Relaxed structures: amorphous Ge20Te75Se5

A learned potential made each cell by melting and quenching, and DFT then relaxed it at 0 K.

A cell of the glass, with its volume free (20 Ge, 5 Se and 75 Te atoms), relaxed in r2SCAN+rVV10:
100
Lattice="15.1302 0 0 0 15.1302 0 0 0 15.1302" pbc="T T T"
Te 7.6 10.296 0.315
Te 7.23 3.369 0.368
Te 2.96 15.07 0.458
Ge 0.189 6.328 1.059
Te 3.427 10.038 1.194
Ge 9.543 4.491 1.288
Se 9.448 6.858 1.274
Te 3.292 3.355 1.476
Te 5.59 6.761 1.486
Te 14.902 9.051 1.541
Te 7.516 0.809 1.674
Ge 11.75 7.374 2.008
Se 11.157 11.206 1.954
Ge 5.591 4.279 2.25
Te 13.186 5.031 2.463
Te 12.003 0.202 2.583
Te 3.617 13.411 2.695
Ge 12.784 9.817 3.146
Te 5.38 10.577 3.112
Te 2.151 5.365 3.182
Te 0.622 1.524 3.39
Ge 10.851 13.113 3.386
Te 8.189 13.549 3.545
Ge 6.012 8.07 3.628
Te 14.62 11.901 3.635
Te 10.096 3.648 3.693
Ge 7.927 2.224 3.85
Te 8.528 8.679 4.025
Ge 1.829 10.277 4.028
Te 4.509 0.268 4.381
Se 6.19 3.773 4.509
Ge 13.641 0.546 4.607
Te 0.777 7.918 4.786
Ge 0.788 3.712 4.978
Te 10.896 6.797 5.042
Te 13.34 5.288 5.236
Te 8.732 0.368 5.516
Te 12.057 9.204 5.643
Ge 13.74 13.402 5.598
Te 4.872 7.007 5.7
Ge 2.23 0.288 5.783
Te 7.363 10.516 5.795
Te 11.227 12.8 5.953
Se 2.977 11.003 6.066
Te 13.177 2.184 6.619
Te 2.944 2.843 6.593
Ge 6.211 8.607 7.248
Te 6.086 13.669 7.16
Te 1.203 7.578 7.496
Te 0.075 12.623 7.58
Te 7.889 3.518 7.659
Ge 2.642 9.7 8.034
Te 3.406 13.575 8.024
Te 8.169 7.587 8.674
Te 11.439 6.261 8.845
Ge 12.885 0.77 8.851
Te 1.602 2.785 9.038
Se 4.838 9.481 8.983
Te 10.316 0.189 9.158
Te 5.619 1.597 9.233
Te 13.858 5.002 9.232
Te 10.149 3.039 9.265
Te 4.483 5.762 9.281
Te 9.039 10.814 9.264
Te 11.538 12.101 9.3
Ge 7.05 5.313 9.42
Te 7.331 12.998 9.582
Te 14.375 13.979 9.921
Ge 3.936 3.382 10.143
Te 1.564 10.941 10.106
Te 13.866 9.443 10.205
Te 3.814 14.923 10.438
Te 13.09 2.711 10.697
Te 11.353 8.267 10.906
Te 0.359 7.156 11.061
Te 10.832 13.32 11.827
Te 7.579 4.532 11.861
Te 6.833 0.425 12.317
Te 2.013 9.045 12.493
Ge 1.866 5.181 12.585
Te 8.002 7.47 12.584
Te 3.882 3.345 12.746
Te 5.227 7.935 12.715
Te 8.263 10.362 12.699
Te 4.847 12.211 12.771
Te 14.159 11.252 12.884
Te 1.182 1.538 12.997
Te 9.161 1.955 13.026
Te 11.43 5.813 13.025
Te 11.31 10.824 13.121
Te 13.725 0.31 13.18
Te 2.346 12.999 13.892
Te 0.093 3.862 14.085
Te 7.495 13.666 14.301
Ge 5.228 10.126 14.373
Te 2.586 6.97 14.467
Te 10.143 14.765 14.457
Te 13.039 7.56 14.635
Te 11.42 3.602 14.809
Te 14.249 13.269 14.835

A cell of the glass, with its volume free (20 Ge, 5 Se and 75 Te atoms), relaxed in r2SCAN+rVV10:
100
Lattice="15.237 0 0 0 15.237 0 0 0 15.237" pbc="T T T"
Te 2.443 1.801 0.258
Te 15.032 12.483 0.503
Te 8.882 7.755 0.829
Te 9.631 10.456 0.821
Te 5.128 9.458 0.864
Te 10.531 14.802 1.137
Te 7.166 3.941 1.16
Te 12.79 9.525 1.595
Te 1.634 10.804 1.572
Te 1.285 4.506 1.944
Ge 10.312 2.215 1.982
Te 6.452 13.382 2.042
Te 14.153 3.181 2.629
Te 6.088 7.556 2.608
Te 15.211 8.714 2.625
Te 0.803 0.091 2.717
Te 12.184 5.172 2.834
Ge 8.891 13.684 2.845
Te 7.848 2.067 3.247
Ge 9.634 11.389 3.313
Te 3.367 0.921 3.374
Te 11.858 0.604 3.566
Ge 2.491 3.369 3.992
Te 3.578 7.336 3.951
Te 12.058 11.407 4.24
Ge 6.084 12.419 4.44
Te 3.596 11.708 4.651
Te 8.767 4.444 4.793
Te 4.525 4.879 4.771
Te 13.074 6.793 4.842
Te 7.854 10.525 4.97
Te 0.055 13.878 5.079
Te 8.904 15.033 5.121
Se 0.805 3.207 5.645
Te 0.084 10.047 5.652
Te 12.971 1.949 6.131
Te 6.291 14.375 6.144
Ge 2.267 14.976 6.309
Te 9.179 6.969 6.434
Te 11.314 12.954 6.641
Te 0.89 7.676 6.797
Se 4.345 2.036 6.948
Te 6.451 7.104 7.03
Te 8.11 3.018 7.169
Se 12.029 9.268 7.232
Te 3.556 12.76 7.229
Te 3.464 8.533 7.314
Ge 13.793 14.831 7.319
Ge 5.662 4.113 7.359
Te 13.007 5.426 7.386
Ge 2.172 2.774 7.58
Te 11.091 2.174 8.209
Te 6.439 9.818 8.245
Te 15.203 11.59 8.162
Ge 9.204 9.609 8.283
Ge 12.619 11.369 8.29
Te 1.041 0.652 8.648
Ge 12.192 7.48 8.793
Se 2.173 4.746 8.925
Te 7.642 12.561 9.113
Te 11.328 14.934 9.333
Te 9.611 7.11 9.484
Ge 4.521 4.677 9.558
Te 2.476 9.721 9.668
Te 7.09 1.733 9.789
Te 4.063 14.44 10.325
Te 5.447 6.744 10.835
Te 9.117 10.729 10.809
Te 11.886 11.827 10.815
Te 13.52 8.353 10.873
Te 8.622 3.724 10.997
Te 13.421 4 11.156
Te 4.775 10.298 11.153
Ge 6.28 13.387 11.23
Te 14.817 11.997 11.517
Te 1.914 6.79 11.636
Te 4.589 3.085 11.69
Te 8.187 15.124 11.885
Ge 14.624 6.204 11.963
Te 10.392 8.136 12.246
Te 0.279 14.538 12.301
Ge 2.802 13.824 12.57
Te 11.519 1.074 12.672
Ge 6.442 4.977 12.69
Ge 2.805 4.648 12.913
Te 3.014 11.238 13.136
Ge 9.396 2.578 13.259
Te 0.98 2.832 13.361
Te 7.836 7.997 13.523
Te 6.347 12.112 13.555
Ge 12.729 4.261 13.686
Te 8.937 13.11 13.876
Te 10.258 4.867 14.173
Te 13.711 10.638 14.166
Se 14.012 6.191 14.291
Te 7.183 1.906 14.497
Te 4.066 14.898 14.571
Te 12.985 1.916 14.884
Te 4.235 5.584 14.955
Te 2.896 8.085 15.2

A cell of the glass, with its volume free (20 Ge, 5 Se and 75 Te atoms), relaxed in r2SCAN+rVV10:
100
Lattice="15.2695 0 0 0 15.2695 0 0 0 15.2695" pbc="T T T"
Te 9.908 2.916 0.301
Te 14.434 3.112 0.582
Te 15.134 9.473 0.629
Te 2.37 5.95 0.702
Te 8.888 12.827 0.729
Te 5.56 0.667 0.993
Te 1.139 11.845 1.102
Te 12.885 14.328 1.136
Ge 3.501 2.355 1.188
Ge 9.53 6.499 1.431
Te 5.843 11.903 1.399
Te 12.237 6.215 1.521
Ge 12.072 3.495 1.65
Te 4.499 4.673 1.863
Ge 3.951 13.789 1.928
Te 11.653 9.762 2.099
Te 4.057 9.976 2.31
Te 8.613 4.256 2.361
Te 8.203 0.086 2.676
Te 1.604 1.372 2.682
Te 0.551 5.88 2.743
Ge 10.576 12.376 2.988
Te 9 8.452 3.06
Te 6.505 2.182 3.765
Te 1.469 8.305 3.834
Te 6.464 7.1 3.85
Te 10.595 0.1 4.065
Te 11.73 2.748 4.189
Se 4.631 14.028 4.268
Te 8.413 11.492 4.428
Te 12.797 5.76 4.62
Ge 2.861 0.248 4.714
Te 14.107 0.399 4.848
Te 3.912 10.489 4.992
Te 12.743 11.735 5.06
Te 12.933 8.947 5.174
Te 0.936 13.857 5.286
Te 5.741 8.489 6.046
Te 6.324 1.368 6.44
Te 9.124 4.218 6.37
Te 1.093 7.463 6.448
Te 8.758 13.312 6.422
Te 3.595 2.029 6.5
Te 0.485 3.361 6.472
Ge 11.077 5.949 6.582
Te 10.449 8.457 6.737
Te 3.389 6.049 7.137
Ge 14.203 1.439 7.29
Te 13.274 12.751 7.641
Se 11.924 1.919 7.854
Te 0.684 11.521 7.931
Te 4.821 13.411 8.075
Te 3.296 10.031 8.44
Se 12.5 5.744 8.541
Ge 8.235 4.981 8.69
Te 8.153 7.544 8.656
Te 9.079 11.762 8.742
Te 1.737 4.355 8.78
Te 5.79 4.06 8.947
Te 15.211 15.142 9.14
Te 6.1 0.091 9.521
Ge 11.922 3.663 9.519
Te 12.323 10.562 9.539
Te 0.221 7.408 9.648
Ge 14.899 9.978 9.751
Te 10.001 14.168 9.846
Ge 4.1 11.919 10.049
Te 3.735 1.205 10.421
Te 9.543 3.685 10.581
Te 2.807 7.763 10.599
Te 0.394 2.106 10.739
Te 11.14 8.441 11.283
Ge 5.363 5.068 11.355
Ge 13.387 3.161 11.499
Te 6.438 7.491 11.468
Te 2.153 12.831 11.634
Te 6.032 11.84 11.835
Te 8.879 10.058 11.867
Ge 0.463 10.83 11.915
Te 2.807 5.204 11.985
Te 8.562 14.62 12.118
Te 14.395 5.318 12.575
Ge 4.589 1.62 12.84
Te 13.517 11.884 12.789
Te 11.9 1.477 12.933
Te 6.481 3.414 13.075
Te 3.983 10.42 13.286
Te 1.236 8.828 13.513
Ge 12.743 8.837 13.472
Te 11.89 6.025 13.805
Te 5.198 14.57 13.813
Te 5.449 8.173 14.046
Se 0.464 15.018 13.98
Te 2.456 2.59 14.057
Te 10.538 14.071 14.075
Te 8.843 6.765 14.201
Ge 8.524 9.486 14.559
Ge 13.773 0.888 14.725
Se 11.027 10.134 14.81
Ge 14.653 13.063 14.881

A cell of the glass, with its volume free (20 Ge, 5 Se and 75 Te atoms), relaxed in r2SCAN+rVV10:
100
Lattice="15.1191 0 0 0 15.1191 0 0 0 15.1191" pbc="T T T"
Te 12.255 9.694 0.048
Se 7.926 0.753 0.295
Te 1.087 4.27 0.271
Te 10.241 4.233 0.386
Se 6.849 12.271 0.377
Ge 12.709 13.748 0.405
Te 13.323 4.415 0.517
Te 14.741 8.266 0.534
Ge 8.795 13.699 0.621
Te 6.26 3.977 1.075
Te 2.028 6.616 1.34
Te 2.018 13.035 1.53
Te 2.933 1.767 1.671
Te 13.463 11.518 1.727
Te 11.895 0.59 1.908
Te 8.916 10.176 2.075
Te 0.304 0.993 2.174
Te 6.416 8.912 2.213
Te 4.262 14.494 2.379
Te 2.53 10.357 2.858
Te 9.922 13.871 3.023
Te 5.264 5.563 3.087
Te 10.23 3.335 3.443
Te 13.608 4.987 3.422
Te 10.556 8.436 3.553
Te 5.176 11.305 3.773
Ge 1.008 6.264 3.91
Ge 15.041 2.819 4.045
Te 7.563 6.772 4.098
Ge 12.232 10.454 4.105
Te 6.901 0.771 4.194
Te 2.305 3.925 4.319
Te 8.083 11.843 4.433
Te 3.351 7.962 4.543
Te 14.849 13.115 4.519
Te 14.425 9.017 4.596
Ge 1.393 11.008 5.33
Te 8.739 4.41 5.441
Te 6.084 2.864 5.727
Te 2.022 14.987 5.972
Te 3.661 12.733 6.062
Te 6.883 13.905 6.342
Te 11.728 6.89 6.413
Te 12.063 0.397 6.522
Te 14.489 1.947 6.485
Te 11.537 11.253 6.621
Ge 13.329 13.208 6.619
Ge 13.833 5.163 6.938
Te 3.542 9.114 7.029
Ge 13.562 8.9 7.253
Te 3.774 1.556 7.449
Ge 2.144 3.78 7.387
Te 6.427 9.095 7.549
Se 0.404 6.965 7.619
Te 4.239 5.597 7.695
Te 9.284 14.356 7.752
Se 0.502 10.805 8.352
Te 6.675 11.583 8.773
Te 8.812 5.516 8.941
Te 9.31 9.202 8.933
Ge 14.214 12.681 8.877
Te 5.905 3.819 8.959
Ge 11.04 6.978 8.995
Te 10.252 3.017 9.433
Te 12.935 4.568 9.494
Te 8.109 1.091 9.624
Te 11.926 11.759 9.822
Ge 0.929 6.413 9.896
Te 4.068 11.597 10.143
Te 14.324 1.656 10.17
Te 1.735 3.94 10.229
Te 0.68 14.28 10.156
Te 11.78 0.47 10.512
Se 2.45 8.141 10.461
Te 12.729 8.854 10.508
Ge 1.53 10.438 10.572
Te 3.91 0.795 10.995
Ge 4.914 3.22 11.339
Ge 8.364 8.378 11.251
Te 5.813 7.976 11.364
Te 14.115 6.466 11.676
Te 7.77 13.588 11.708
Te 9.369 6.056 11.887
Te 7.346 2.695 12.301
Ge 4.987 10.286 12.277
Te 14.532 10.428 12.316
Te 3.758 4.958 12.908
Te 11.759 3.802 13.045
Te 11.232 1.019 13.21
Ge 0.834 8.257 13.214
Te 9.133 9.909 13.193
Ge 7.052 11.524 13.191
Ge 6.801 0.35 13.332
Te 4.219 0.115 13.635
Te 14.434 14.36 13.66
Te 1.233 12.296 13.973
Te 10.689 13.037 14.007
Te 6.059 5.877 14.141
Te 3.203 9.674 14.094
Te 9.583 6.887 14.768

A cell of the glass, with its volume free (20 Ge, 5 Se and 75 Te atoms), relaxed in r2SCAN+rVV10:
100
Lattice="15.1531 0 0 0 15.1531 0 0 0 15.1531" pbc="T T T"
Te 5.753 11.04 0.418
Te 7.18 3.142 0.539
Te 12.951 7.728 0.794
Te 14.375 12.096 1.019
Ge 4.371 4.71 1.116
Te 11.572 3.925 1.336
Te 8.206 11.877 1.336
Te 1.378 14.025 1.409
Te 11.932 10.272 1.691
Te 15.126 4.874 1.819
Te 2.311 6.574 1.762
Te 9.268 6.795 1.991
Te 3.019 2.593 2.278
Te 4.928 0.369 2.45
Te 6.814 7.918 2.439
Te 14.726 0.577 2.629
Ge 13.294 13.573 2.934
Te 10.716 14.254 2.923
Te 2.705 11.484 3.194
Te 7.228 13.547 3.381
Te 5.526 5.504 3.622
Te 7.681 3.824 3.698
Te 11.101 2.529 3.834
Ge 12.987 10.021 4.17
Te 14.62 7.931 4.333
Te 3.799 9.17 4.424
Te 10.435 9.365 4.479
Te 11.674 5.116 4.749
Te 6.952 11.168 4.892
Ge 4.486 0.575 5.033
Te 1.547 5.482 4.971
Te 13.783 12.309 5.153
Te 3.898 3.142 5.352
Ge 2.904 12.409 5.606
Ge 1.562 8.801 5.733
Te 10.279 14.145 5.684
Te 0.144 3.019 5.827
Te 2.185 14.852 5.859
Te 7.067 8.044 6.322
Ge 5.298 12.475 6.401
Se 6.193 14.708 6.387
Te 7.876 4.856 6.455
Te 11.005 1.432 6.808
Te 13.283 4.546 6.944
Te 14.202 0.503 6.983
Te 9.547 8.929 7.136
Te 1.341 10.969 7.164
Te 2.036 6.834 7.368
Te 8.368 2.268 7.471
Te 4.712 3.688 8.013
Te 13.117 8.89 8.153
Ge 10.15 12.126 8.222
Se 5.555 11.568 8.61
Te 11.103 6.736 8.77
Te 5.332 7.701 8.934
Te 12.647 13.079 9.051
Te 2.696 2.238 9.217
Te 8.954 14.321 9.307
Ge 14.33 1.527 9.383
Te 8.555 5.033 9.376
Te 0.386 3.836 9.804
Te 1.289 12.91 9.775
Ge 6.706 13.221 9.889
Ge 12.538 10.602 10.035
Te 1.22 8.61 10.223
Se 12.145 1.639 10.269
Se 10.161 10.347 10.299
Te 5.004 0.04 10.367
Te 7.552 7.386 10.607
Te 12.498 5.096 10.695
Te 0.77 0.166 11.142
Te 6.671 2.092 11.072
Te 3.51 7.39 11.253
Ge 11.876 14.588 11.251
Ge 0.916 10.897 11.526
Te 13.302 7.491 11.922
Te 7.157 11.486 11.866
Te 5.716 5.423 12.337
Te 13.581 10.778 12.45
Ge 9.911 11.676 12.434
Te 9.727 2.255 12.7
Te 3.553 13.409 12.706
Ge 9.624 14.667 12.705
Te 10.003 5.609 13.144
Te 13.86 14.618 13.089
Te 14.1 2.674 13.535
Te 3.218 4.375 13.552
Ge 6.106 1.705 13.669
Ge 11.384 7.762 13.794
Te 2.191 11.237 13.836
Ge 5.874 12.873 13.752
Te 3.489 1.628 14.004
Te 9.424 9.539 14.059
Te 14.444 5.427 14.318
Te 2.527 7.612 14.416
Ge 11.652 2.224 14.498
Se 7.087 14.773 14.54
Te 6.013 7.031 14.682
Te 11.472 14.751 14.887
Ge 8.191 5.603 15.062

A cell of the glass, with its volume free (20 Ge, 5 Se and 75 Te atoms), relaxed in r2SCAN+rVV10:
100
Lattice="15.2148 0 0 0 15.2148 0 0 0 15.2148" pbc="T T T"
Te 14.03 2.074 0.011
Te 11.012 8.152 0.125
Ge 10.566 3.527 0.214
Te 12.917 4.635 0.391
Te 9.461 12.033 0.374
Te 3.659 12.318 0.55
Te 6.449 4.573 1.046
Te 9.039 5.502 0.962
Te 1.084 5.629 1.254
Ge 3.271 9.61 1.312
Ge 6.007 11.641 1.37
Se 12.634 13.45 1.704
Te 10.508 1.613 2.08
Te 0.699 10.791 2.157
Te 7.217 13.648 2.434
Ge 14.484 1.438 2.531
Te 1.101 14.771 2.509
Te 3.798 3.17 2.732
Te 5.486 9.579 2.928
Te 13.497 7.118 3.044
Ge 13.69 11.858 3.189
Te 2.405 7.027 3.297
Ge 12.609 15.123 3.483
Ge 0.345 8.648 3.628
Te 11.403 3.656 3.826
Te 11.393 10.776 3.792
Te 4.468 14.35 3.796
Te 7.523 1.754 3.922
Se 15.076 3.316 3.867
Ge 5.656 3.5 4.534
Te 6.543 5.928 4.456
Ge 2.046 2.709 4.593
Ge 12.063 8.446 4.744
Te 9.723 7.376 5.121
Te 10.299 14.469 5.243
Te 2.141 0.17 5.273
Te 14.145 13.457 5.256
Te 8.357 9.785 5.4
Te 4.221 11.041 5.353
Ge 6.009 0.352 5.551
Se 0.192 9.805 5.761
Te 9.652 3.457 6.136
Te 3.445 8.477 6.269
Ge 11.843 12.514 6.44
Se 13.285 1.652 6.61
Ge 13.683 8.413 6.609
Te 2.371 4.051 6.763
Ge 10.947 1.231 6.877
Te 4.94 2.507 6.947
Te 14.879 6.049 7.015
Te 5.587 6.82 7.008
Te 7.024 13.767 7.143
Te 12.118 4.895 7.276
Te 2.879 12.331 7.58
Te 9.297 10.785 7.783
Te 7.854 2.392 8.482
Se 8.835 6.965 8.501
Te 1.209 0.679 8.649
Ge 13.864 0.787 8.784
Ge 11.246 6.937 8.768
Te 4.807 13.976 8.789
Te 12.792 9.252 8.885
Te 14.903 11.631 9.048
Te 12.559 13.684 9.041
Te 10.34 0.497 9.279
Te 3.543 9.761 9.397
Te 0.463 6.985 9.562
Te 7.157 10.796 9.644
Te 4.733 7.103 10.038
Te 2.521 5.241 10.179
Te 7.226 3.815 10.736
Ge 8.641 5.988 10.652
Te 12.967 2.025 10.922
Te 1.364 14.318 10.92
Te 8.621 12.606 11.129
Te 7.105 14.963 11.101
Te 4.118 2.324 11.207
Te 11.261 5.902 11.35
Te 10.822 10.203 11.614
Te 15.002 10.457 11.578
Te 0.145 3.23 11.691
Te 4.233 10.991 11.757
Ge 1.942 1.345 12.161
Te 7.702 7.439 12.605
Ge 10.247 7.973 12.838
Te 3.148 7.168 13.03
Te 11.951 13.963 13.046
Te 1.768 11.64 13.063
Te 9.914 2.411 13.2
Te 5.483 14.292 13.239
Te 5.338 3.381 13.811
Ge 11.343 11.568 13.811
Te 9.593 15.041 14.363
Te 0.835 7.511 14.49
Te 2.42 0.852 14.649
Te 7.261 10.54 14.552
Te 4.929 8.214 14.945
Te 13.072 9.957 14.942
Te 6.35 0.983 15.044
Te 0.2 14.404 14.958
